Relaxed structures: In0.75Ga0.25As/In0.125Al0.8125Ga0.0625As0.5625Sb0.4375 on InP(001)

Each layer is strained to the substrate's lattice, and an alloy is one quasirandom cell.

Bulk In0.125Al0.8125Ga0.0625As0.5625Sb0.4375, strained in its (001) plane (13 Al, 9 As, 1 Ga, 2 In and 7 Sb atoms), relaxed in r2SCAN+rVV10:
32
Lattice="8.3226 0 0 0 8.3226 0 0 0 11.9226" pbc="T T T"
Al 8.243 0.017 0.62
In 4.254 0.113 0.75
Al 8.316 4.139 0.726
Al 4.15 4.061 0.844
As 6.281 4.049 2.122
As 6.404 0.113 2.204
As 2.022 4.135 2.193
Sb 1.956 8.319 2.291
Al 6.376 2.104 3.628
In 6.335 6.224 3.61
Al 1.951 2.208 3.737
Al 1.96 6.088 3.72
Sb 4.199 2.119 5.154
As 8.284 2.131 5.181
Sb 4.104 6.193 5.239
As 0.05 6.193 5.262
Al 0.008 0.026 6.53
Al 8.234 4.134 6.644
Al 4.145 0.015 6.73
Al 4.293 4.137 6.851
Sb 2.014 0.037 8.25
Sb 6.299 0.014 8.226
Sb 2.031 4.138 8.213
As 6.332 4.133 8.22
Ga 6.359 6.129 9.669
Al 6.281 2.199 9.759
Al 1.93 6.229 9.783
Al 2.052 2.112 9.865
As 4.185 2.225 11.131
As 8.302 2.115 11.214
Sb 4.188 6.137 11.153
As 8.271 6.206 11.242

A superlattice of the two layers (19 Al, 38 As, 6 Ga, 23 In and 10 Sb atoms), relaxed in r2SCAN:
96
Lattice="8.3226 0 0 0 8.3226 0 0 0 36.1072" pbc="T T T"
In 0.037 0.006 0.642
In 0.005 4.157 0.735
In 4.143 0.026 0.762
Ga 4.174 4.137 0.802
As 2.182 4.154 2.229
As 6.158 4.162 2.218
As 6.273 8.316 2.236
As 2.065 8.321 2.303
In 2.131 2.096 3.834
In 6.201 2.079 3.796
In 6.202 6.237 3.808
In 2.139 6.219 3.854
As 8.315 2.088 5.296
As 8.309 6.234 5.327
As 4.178 2.074 5.465
As 4.197 6.245 5.503
Ga 4.187 4.139 6.848
Ga 4.183 0.02 6.857
In 8.296 0.017 6.867
In 8.294 4.144 6.864
As 2.192 0 8.27
As 2.185 4.158 8.25
As 6.123 0.096 8.368
As 6.135 4.067 8.351
In 2.136 2.089 9.828
Ga 6.168 2.094 9.826
In 2.154 6.231 9.824
In 6.174 6.233 9.827
As 8.216 2.063 11.197
As 0.002 6.266 11.283
As 4.25 2.162 11.386
As 4.164 6.156 11.48
In 8.307 4.143 12.778
In 4.183 0.02 12.912
In 8.287 0.024 12.852
Ga 4.177 4.138 12.864
As 2.15 4.144 14.265
As 6.172 4.157 14.29
As 2.059 0.006 14.417
As 6.25 0 14.485
In 2.076 2.123 15.92
In 2.08 6.189 15.921
In 6.233 2.149 15.954
In 6.233 6.168 15.951
As 0.008 2.12 17.517
As 4.139 2.205 17.504
As 4.152 6.121 17.524
As 8.32 6.199 17.535
Al 8.275 0.01 18.8
In 4.207 0.013 18.926
Al 0.007 4.147 18.92
Al 4.135 4.148 18.983
As 6.391 0.098 20.334
As 6.265 4.073 20.269
As 2.033 4.16 20.37
Sb 1.945 8.313 20.501
Al 6.355 2.105 21.749
In 6.339 6.23 21.774
Al 1.965 2.226 21.896
Al 1.949 6.085 21.911
Sb 4.206 2.122 23.308
As 8.273 2.136 23.304
As 0.041 6.194 23.435
Sb 4.108 6.195 23.4
Al 0.005 0.039 24.669
Al 8.228 4.126 24.787
Al 4.147 0.019 24.876
Al 4.297 4.137 25.002
Sb 2.012 0.04 26.382
Sb 6.3 0.017 26.36
Sb 2.028 4.133 26.351
As 6.335 4.131 26.361
Ga 6.362 6.131 27.797
Al 6.285 2.197 27.888
Al 1.928 6.231 27.911
Al 2.05 2.108 27.998
As 4.19 2.224 29.245
As 8.299 2.108 29.341
Sb 4.191 6.137 29.271
As 8.27 6.213 29.369
Al 8.235 0.018 30.68
In 4.274 0.117 30.781
Al 8.318 4.138 30.756
Al 4.158 4.056 30.873
As 6.287 4.044 32.15
As 2.026 4.127 32.203
Sb 1.976 0.001 32.307
As 6.397 0.115 32.273
Al 6.381 2.123 33.683
Al 1.958 2.206 33.748
Al 1.982 6.087 33.709
In 6.326 6.204 33.656
As 8.314 2.128 35.187
Sb 4.184 2.188 35.174
As 0.086 6.197 35.222
Sb 4.084 6.135 35.263
